Relaxed surfaces of CuSbSe (Pmn21)

Miller indices refer to the conventional cell with roughly a = 3.9 Å, b = 5.2 Å, c = 6.4 Å. A slab's termination, or an adsorbate's site, needn't be the most stable one. Unless it was free, the lattice is the bulk crystal's, which may come from another functional.

A (110) slab (10 Cu, 10 Sb and 10 Se atoms), relaxed in r2SCAN:
30
Lattice="6.3647 0 0 0 6.5092 0 0 0 27.9346" pbc="T T F"
Se 4.048 2.246 7.142
Sb 5.533 5.68 7.51
Cu 0.018 1.64 7.755
Cu 3.259 4.43 8.088
Sb 2.469 0.504 8.252
Se 0.859 3.821 8.35
Sb 5.461 0.836 10.093
Se 3.948 4.191 10.456
Cu 6.351 3.481 10.763
Cu 3.084 0.049 10.891
Se 0.771 5.845 11.439
Sb 2.294 2.53 11.604
Se 3.951 0.022 13.323
Sb 5.59 3.314 13.358
Cu 6.357 5.814 13.828
Cu 3.174 2.295 14.107
Se 0.769 1.577 14.612
Sb 2.408 4.795 14.576
Sb 5.476 5.579 16.331
Se 3.953 2.264 16.495
Cu 6.266 1.551 17.043
Cu 3.168 4.628 17.171
Se 0.766 3.918 17.478
Sb 2.279 0.763 17.841
Se 4.042 4.288 19.585
Sb 5.652 1.096 19.682
Cu 0.076 3.679 19.847
Cu 3.2 6.469 20.179
Sb 2.351 2.429 20.425
Se 0.866 5.863 20.793

A (001) slab (4 Cu, 4 Sb and 4 Se atoms), relaxed in r2SCAN with the first 6 atoms held:
12
Lattice="3.8261 0 0 0 5.266 0 0 0 25.4174" pbc="T T F"
Sb 0 2.4 10.322
Cu 1.913 4.094 11.122
Se 0 0.297 11.913
Sb 1.913 2.867 13.505
Cu 0 1.172 14.304
Se 1.913 4.969 15.095
Sb 1.913 2.601 7.035
Cu 0 1.117 8.06
Se 1.913 4.867 8.443
Sb 0 2.268 16.914
Cu 1.913 4.054 17.434
Se 0 0.049 18.332

A (100) slab (16 Cu, 16 Sb and 16 Se atoms), relaxed in r2SCAN:
48
Lattice="6.3647 0 0 0 10.5321 0 0 0 29.5844" pbc="T T F"
Sb 2.308 8.189 7.256
Se 4.047 10.146 7.289
Cu 6.308 9.348 7.647
Se 0.841 5.502 8.855
Sb 5.498 7.451 9.037
Se 0.84 0.393 9.154
Cu 3.251 0.945 9.188
Cu 2.997 6.581 9.162
Sb 5.438 2.354 9.422
Se 3.984 5.013 10.844
Sb 2.467 2.83 10.896
Cu 0.184 4.335 10.874
Cu 0 9.299 10.947
Se 4.004 10.119 11.12
Sb 2.339 8.15 11.176
Sb 5.493 2.417 12.456
Se 0.765 0.405 12.822
Cu 3.129 1.234 12.905
Se 0.828 5.545 12.914
Cu 3.255 6.357 12.884
Sb 5.624 7.679 12.928
Sb 2.312 8.177 14.645
Cu 6.332 4.184 14.825
Se 3.959 4.993 14.826
Cu 6.332 9.45 14.759
Se 3.959 10.259 14.758
Sb 2.312 2.91 14.939
Se 0.828 0.279 16.67
Cu 3.255 1.091 16.701
Sb 5.624 2.413 16.656
Cu 3.129 6.5 16.679
Se 0.765 5.671 16.763
Sb 5.493 7.683 17.128
Sb 2.339 2.884 18.408
Se 4.004 4.853 18.464
Cu 0 4.033 18.637
Sb 2.467 8.096 18.689
Cu 0.184 9.601 18.711
Se 3.984 10.279 18.74
Sb 5.438 7.62 20.162
Cu 2.997 1.315 20.422
Se 0.84 5.659 20.43
Cu 3.251 6.211 20.396
Sb 5.498 2.185 20.547
Se 0.841 0.236 20.729
Cu 6.308 4.082 21.938
Sb 2.308 2.923 22.328
Se 4.047 4.88 22.295

A (120) slab (10 Cu, 10 Sb and 10 Se atoms), relaxed in r2SCAN with the first 12 atoms held:
30
Lattice="6.3647 0 0 0 9.2891 0 0 0 24.8134" pbc="T T F"
Sb 5.562 6.255 10.467
Sb 2.379 8.095 11.166
Cu 3.179 5.559 11.478
Se 3.97 3.15 11.604
Se 0.787 5.063 12.198
Cu 6.361 2.654 12.324
Sb 5.562 0.117 12.636
Sb 2.379 1.958 13.335
Cu 3.179 8.71 13.647
Se 3.97 6.302 13.773
Se 0.787 8.215 14.367
Cu 6.361 5.806 14.493
Se 4.049 5.84 7.011
Se 0.687 7.694 8.013
Cu 6.238 5.443 8.125
Sb 5.526 3.011 8.187
Cu 3.008 7.557 8.221
Sb 2.434 4.805 8.782
Cu 3.234 2.368 9.371
Se 3.992 0.023 9.452
Se 0.811 1.906 9.917
Cu 0.001 8.774 10.143
Sb 5.44 3.161 14.925
Sb 2.435 5.157 15.594
Cu 2.922 2.507 15.777
Se 3.692 0.064 16.088
Cu 6.07 0.136 16.158
Se 0.685 2.214 16.744
Sb 0.104 6.984 16.944
Sb 2.9 7.265 17.554
